Relaxed structures from a DFT study of AlH(Me-amd) adsorbed on Co(0001)

They can include metastable forms and reference structures, such as a clean host or a free molecule. Learned potentials proposed many of the starting structures, and made any amorphous part.

A slab (AlC4Co64H10N2, net moment 102.1 μB), relaxed in rev-vdW-DF2 with the first 32 atoms held:
81
Lattice="9.913 0 0 -4.9565 8.5849 0 0 0 25" pbc="T T F"
Co 0 1.431 6
Co 2.478 1.431 6
Co 4.957 1.431 6
Co 7.435 1.431 6
Co -1.239 3.577 6
Co 1.239 3.577 6
Co 3.717 3.577 6
Co 6.196 3.577 6
Co -2.478 5.723 6
Co 0 5.723 6
Co 2.478 5.723 6
Co 4.957 5.723 6
Co -3.717 7.87 6
Co -1.239 7.87 6
Co 1.239 7.87 6
Co 3.717 7.87 6
Co 1.239 0.715 8.001
Co 3.717 0.715 8.001
Co 6.196 0.715 8.001
Co 8.674 0.715 8.001
Co 0 2.862 8.001
Co 2.478 2.862 8.001
Co 4.957 2.862 8.001
Co 7.435 2.862 8.001
Co -1.239 5.008 8.001
Co 1.239 5.008 8.001
Co 3.717 5.008 8.001
Co 6.196 5.008 8.001
Co -2.478 7.154 8.001
Co 0 7.154 8.001
Co 2.478 7.154 8.001
Co 4.957 7.154 8.001
Co 4.962 1.44 10.034
Co 7.452 1.435 10.024
Co -1.249 3.579 10.026
Co 1.241 3.578 10.028
Co -2.484 5.709 10.041
Co 0 5.713 10.038
Co 2.467 5.722 10.01
Co 4.973 5.728 10.014
Co -3.71 7.886 10.048
Co -1.242 7.86 10.014
Co 1.241 7.865 10.025
Co 3.723 7.866 10.035
Co 0.026 1.423 10.053
Co 2.491 1.428 10.06
Co 3.715 3.56 10.079
Co 6.173 3.568 10.062
Co 6.244 0.688 11.941
Co -0.058 2.886 11.945
Co 3.732 5.07 11.925
Co 3.79 0.656 12.003
Co 8.696 0.708 11.969
Co 2.387 2.907 12.048
Co 7.427 2.857 11.969
Co -1.246 5.01 11.981
Co 1.251 5.023 11.984
Co 6.165 5 12.001
Co -2.475 7.131 11.962
Co 0.013 7.144 11.958
Co 2.494 7.145 11.977
Co 4.976 7.168 11.977
Co 1.288 0.741 12.089
Co 4.948 2.802 12.118
N 2.163 1.721 13.615
C 3.484 1.181 13.902
Al 3.577 3.986 13.982
N 4.44 2.255 14.083
H 0.388 2.472 14.484
H 6.19 1.122 14.573
H -2.209 7.903 14.682
C 1.272 1.893 14.79
C 3.531 0.053 14.915
C 5.606 1.989 14.935
H 6.269 2.865 14.909
H -0.46 8.115 14.89
H 0.932 0.919 15.177
H 3.324 4.556 15.452
H 1.789 2.439 15.601
H 3.366 0.431 15.942
H 5.299 1.802 15.979

A slab (AlC4Co64H10N2, net moment 103.2 μB), relaxed in rev-vdW-DF2 with the first 32 atoms held:
81
Lattice="9.913 0 0 -4.9565 8.5849 0 0 0 25" pbc="T T F"
Co 0 1.431 6
Co 2.478 1.431 6
Co 4.957 1.431 6
Co 7.435 1.431 6
Co -1.239 3.577 6
Co 1.239 3.577 6
Co 3.717 3.577 6
Co 6.196 3.577 6
Co -2.478 5.723 6
Co 0 5.723 6
Co 2.478 5.723 6
Co 4.957 5.723 6
Co -3.717 7.87 6
Co -1.239 7.87 6
Co 1.239 7.87 6
Co 3.717 7.87 6
Co 1.239 0.715 8.001
Co 3.717 0.715 8.001
Co 6.196 0.715 8.001
Co 8.674 0.715 8.001
Co 0 2.862 8.001
Co 2.478 2.862 8.001
Co 4.957 2.862 8.001
Co 7.435 2.862 8.001
Co -1.239 5.008 8.001
Co 1.239 5.008 8.001
Co 3.717 5.008 8.001
Co 6.196 5.008 8.001
Co -2.478 7.154 8.001
Co 0 7.154 8.001
Co 2.478 7.154 8.001
Co 4.957 7.154 8.001
Co 0.005 1.428 10.04
Co 2.481 1.427 10.043
Co 4.961 1.428 10.043
Co 7.441 1.427 10.049
Co -1.231 3.575 10.042
Co 1.245 3.573 10.041
Co 3.722 3.576 10.043
Co 6.199 3.567 10.03
Co -2.469 5.718 10.025
Co 0.006 5.717 10.042
Co 2.482 5.72 10.04
Co 4.964 5.73 10.041
Co -3.719 7.86 10.041
Co -1.23 7.871 10.031
Co 1.245 7.866 10.049
Co 3.722 7.867 10.034
Co 1.255 0.715 11.983
Co 3.717 0.711 11.985
Co 6.191 0.718 11.991
Co 8.67 0.726 11.988
Co 0.003 2.862 11.981
Co 2.482 2.86 11.985
Co 4.96 2.863 11.984
Co 7.434 2.867 11.985
Co -1.245 5.011 11.998
Co 1.24 5.005 11.981
Co 3.725 4.995 11.983
Co 6.216 4.99 11.963
Co -2.454 7.144 11.964
Co -0.005 7.151 11.985
Co 2.467 7.152 11.988
Co 4.912 7.18 12.044
H 4.447 7.456 13.519
Al 6.045 6.507 13.953
H 3.03 0.41 15.073
H 4.758 3.626 15.082
N 5.846 5.347 15.475
N -2.938 7.231 15.474
H 6.288 3.315 15.928
C 5.436 4.014 15.856
H -0.943 7.802 15.945
C -1.96 8.223 15.856
C -3.196 6.105 16.154
H 2.734 0.131 16.808
H 4.894 4.009 16.818
H -1.625 5.141 17.214
C -2.542 5.713 17.438
H 6.715 5.07 18.038
H -2.253 6.594 18.023

A slab (AlC4Co64H10N2, net moment 102.4 μB), relaxed in rev-vdW-DF2 with the first 32 atoms held:
81
Lattice="9.913 0 0 -4.9565 8.5849 0 0 0 25" pbc="T T F"
Co 0 1.431 6
Co 2.478 1.431 6
Co 4.957 1.431 6
Co 7.435 1.431 6
Co -1.239 3.577 6
Co 1.239 3.577 6
Co 3.717 3.577 6
Co 6.196 3.577 6
Co -2.478 5.723 6
Co 0 5.723 6
Co 2.478 5.723 6
Co 4.957 5.723 6
Co -3.717 7.87 6
Co -1.239 7.87 6
Co 1.239 7.87 6
Co 3.717 7.87 6
Co 1.239 0.715 8.001
Co 3.717 0.715 8.001
Co 6.196 0.715 8.001
Co 8.674 0.715 8.001
Co 0 2.862 8.001
Co 2.478 2.862 8.001
Co 4.957 2.862 8.001
Co 7.435 2.862 8.001
Co -1.239 5.008 8.001
Co 1.239 5.008 8.001
Co 3.717 5.008 8.001
Co 6.196 5.008 8.001
Co -2.478 7.154 8.001
Co 0 7.154 8.001
Co 2.478 7.154 8.001
Co 4.957 7.154 8.001
Co 4.964 1.431 10.031
Co 7.437 1.436 10.017
Co -1.224 3.561 10.048
Co 3.71 3.566 10.039
Co 6.203 3.579 10.04
Co -2.48 5.715 10.03
Co 0 5.72 10.021
Co 2.486 5.72 10.03
Co 4.966 5.721 10.038
Co -3.718 7.881 10.045
Co -1.235 7.862 10.02
Co 1.248 7.869 10.034
Co 3.727 7.86 10.016
Co 0.018 1.435 10.077
Co 2.471 1.435 10.061
Co 1.243 3.558 10.062
Co 3.759 0.707 11.944
Co 8.639 0.692 11.947
Co 1.256 5.04 11.944
Co 6.214 0.716 11.982
Co 7.433 2.846 11.982
Co 4.958 2.861 11.974
Co -1.25 5.024 11.953
Co 3.72 5.002 11.971
Co 6.193 5.003 11.985
Co -2.465 7.13 11.95
Co 0.015 7.158 11.961
Co 2.493 7.162 11.98
Co 4.945 7.154 11.979
Co 1.29 0.679 12.081
Co -0.002 2.919 12.086
Co 2.477 2.855 12.109
N 1.584 1.022 14.027
C 1.812 2.46 14.026
N 0.46 3.001 14.03
Al -0.371 1.221 14.108
H 3.528 0.231 14.462
H 0.782 5.076 14.459
H -0.878 4.47 14.678
H -2.803 7.705 14.679
C 2.475 0.165 14.803
C 0.184 4.208 14.802
H 3.778 2.556 14.918
H 2.905 4.097 14.918
C 2.788 3.013 15.042
H 8.868 0.838 15.503
H 2.437 0.423 15.877
H 0.385 4.046 15.876
H 2.431 2.81 16.071

A slab (AlC4Co64H10N2, net moment 103.3 μB), relaxed in rev-vdW-DF2 with the first 32 atoms held:
81
Lattice="9.913 0 0 -4.9565 8.5849 0 0 0 25" pbc="T T F"
Co 0 1.431 6
Co 2.478 1.431 6
Co 4.957 1.431 6
Co 7.435 1.431 6
Co -1.239 3.577 6
Co 1.239 3.577 6
Co 3.717 3.577 6
Co 6.196 3.577 6
Co -2.478 5.723 6
Co 0 5.723 6
Co 2.478 5.723 6
Co 4.957 5.723 6
Co -3.717 7.87 6
Co -1.239 7.87 6
Co 1.239 7.87 6
Co 3.717 7.87 6
Co 1.239 0.715 8.001
Co 3.717 0.715 8.001
Co 6.196 0.715 8.001
Co 8.674 0.715 8.001
Co 0 2.862 8.001
Co 2.478 2.862 8.001
Co 4.957 2.862 8.001
Co 7.435 2.862 8.001
Co -1.239 5.008 8.001
Co 1.239 5.008 8.001
Co 3.717 5.008 8.001
Co 6.196 5.008 8.001
Co -2.478 7.154 8.001
Co 0 7.154 8.001
Co 2.478 7.154 8.001
Co 4.957 7.154 8.001
Co 2.485 1.429 10.036
Co 4.954 1.439 10.009
Co -1.246 3.567 10.05
Co 1.253 3.576 10.029
Co 3.73 3.578 10.045
Co -2.472 5.72 10.029
Co 0.008 5.717 10.035
Co 2.492 5.721 10.044
Co 4.96 5.716 10.032
Co -3.709 7.863 10.028
Co -1.228 7.867 10.038
Co 1.251 7.851 10.008
Co -0.005 1.416 10.05
Co 7.457 1.434 10.084
Co 6.216 3.56 10.063
Co 3.721 7.882 10.061
Co 6.145 0.68 11.914
Co 0.038 2.877 11.941
Co 1.266 0.71 11.959
Co 3.727 0.715 11.988
Co 4.958 2.842 11.987
Co 2.49 2.861 11.984
Co -1.226 5.024 11.957
Co 1.249 5.01 11.984
Co 3.724 5.005 11.988
Co 6.191 5.018 11.963
Co 4.969 7.136 11.961
Co -2.467 7.155 11.971
Co 0.01 7.154 11.988
Co 2.466 7.157 11.982
Co 8.697 0.707 12.107
Co 7.445 2.879 12.102
Al 6.812 1.088 14.096
N 8.811 0.921 14.361
N 7.722 2.87 14.379
H 0.854 0.129 14.685
C -1.066 2.219 14.739
H 6.386 4.443 14.668
H -1.826 4.953 14.672
H 4.479 7.539 14.653
C 7.396 4.153 14.992
C 4.761 8.549 14.986
H 0.986 2.339 15.333
H 0.108 3.896 15.363
H 6.137 0.706 15.493
C 0.024 2.819 15.559
H 9.644 0.007 16.087
H 7.409 4.082 16.094
H -0.189 2.678 16.633

A slab (AlC4Co64H10N2, net moment 102.9 μB), relaxed in rev-vdW-DF2 with the first 32 atoms held:
81
Lattice="9.913 0 0 -4.9565 8.5849 0 0 0 25" pbc="T T F"
Co 0 1.431 6
Co 2.478 1.431 6
Co 4.957 1.431 6
Co 7.435 1.431 6
Co -1.239 3.577 6
Co 1.239 3.577 6
Co 3.717 3.577 6
Co 6.196 3.577 6
Co -2.478 5.723 6
Co 0 5.723 6
Co 2.478 5.723 6
Co 4.957 5.723 6
Co -3.717 7.87 6
Co -1.239 7.87 6
Co 1.239 7.87 6
Co 3.717 7.87 6
Co 1.239 0.715 8.001
Co 3.717 0.715 8.001
Co 6.196 0.715 8.001
Co 8.674 0.715 8.001
Co 0 2.862 8.001
Co 2.478 2.862 8.001
Co 4.957 2.862 8.001
Co 7.435 2.862 8.001
Co -1.239 5.008 8.001
Co 1.239 5.008 8.001
Co 3.717 5.008 8.001
Co 6.196 5.008 8.001
Co -2.478 7.154 8.001
Co 0 7.154 8.001
Co 2.478 7.154 8.001
Co 4.957 7.154 8.001
Co 0.002 1.431 10.027
Co 2.49 1.428 10.032
Co 4.963 1.428 10.049
Co 7.441 1.427 10.047
Co -1.231 3.575 10.039
Co 1.247 3.574 10.039
Co 3.724 3.577 10.046
Co 6.202 3.574 10.046
Co -2.471 5.715 10.025
Co 0.008 5.721 10.038
Co 2.486 5.721 10.043
Co 4.966 5.721 10.034
Co -3.725 7.858 10.049
Co -1.228 7.873 10.032
Co 1.248 7.867 10.048
Co 3.726 7.869 10.034
Co 1.262 0.733 11.97
Co 3.714 0.711 12
Co 6.2 0.716 11.991
Co 8.688 0.726 11.979
Co 0.007 2.857 11.98
Co 2.479 2.853 11.981
Co 4.963 2.86 11.989
Co 7.444 2.864 11.989
Co -1.237 5.011 11.98
Co 1.238 5.003 11.98
Co 3.718 4.993 11.986
Co 6.216 5.009 11.979
Co 4.907 7.121 12.044
Co -2.449 7.159 11.966
Co -0.004 7.153 11.983
Co 2.468 7.158 11.987
H 4.426 6.832 13.508
Al -3.868 7.765 13.949
H -0.118 2.1 15.067
H -1.971 5.242 15.072
N 0.938 0.36 15.461
N -2.932 7.036 15.464
C 0.572 1.709 15.829
C -1.957 6.034 15.833
H 1.442 2.388 15.864
H -0.93 6.437 15.87
C -3.145 8.18 16.129
H 0.057 1.744 16.805
H -2.191 5.574 16.809
H 3.437 0.545 17.115
C 2.516 -0.001 17.382
H 1.894 0.669 17.988
H -2.152 7.71 17.977
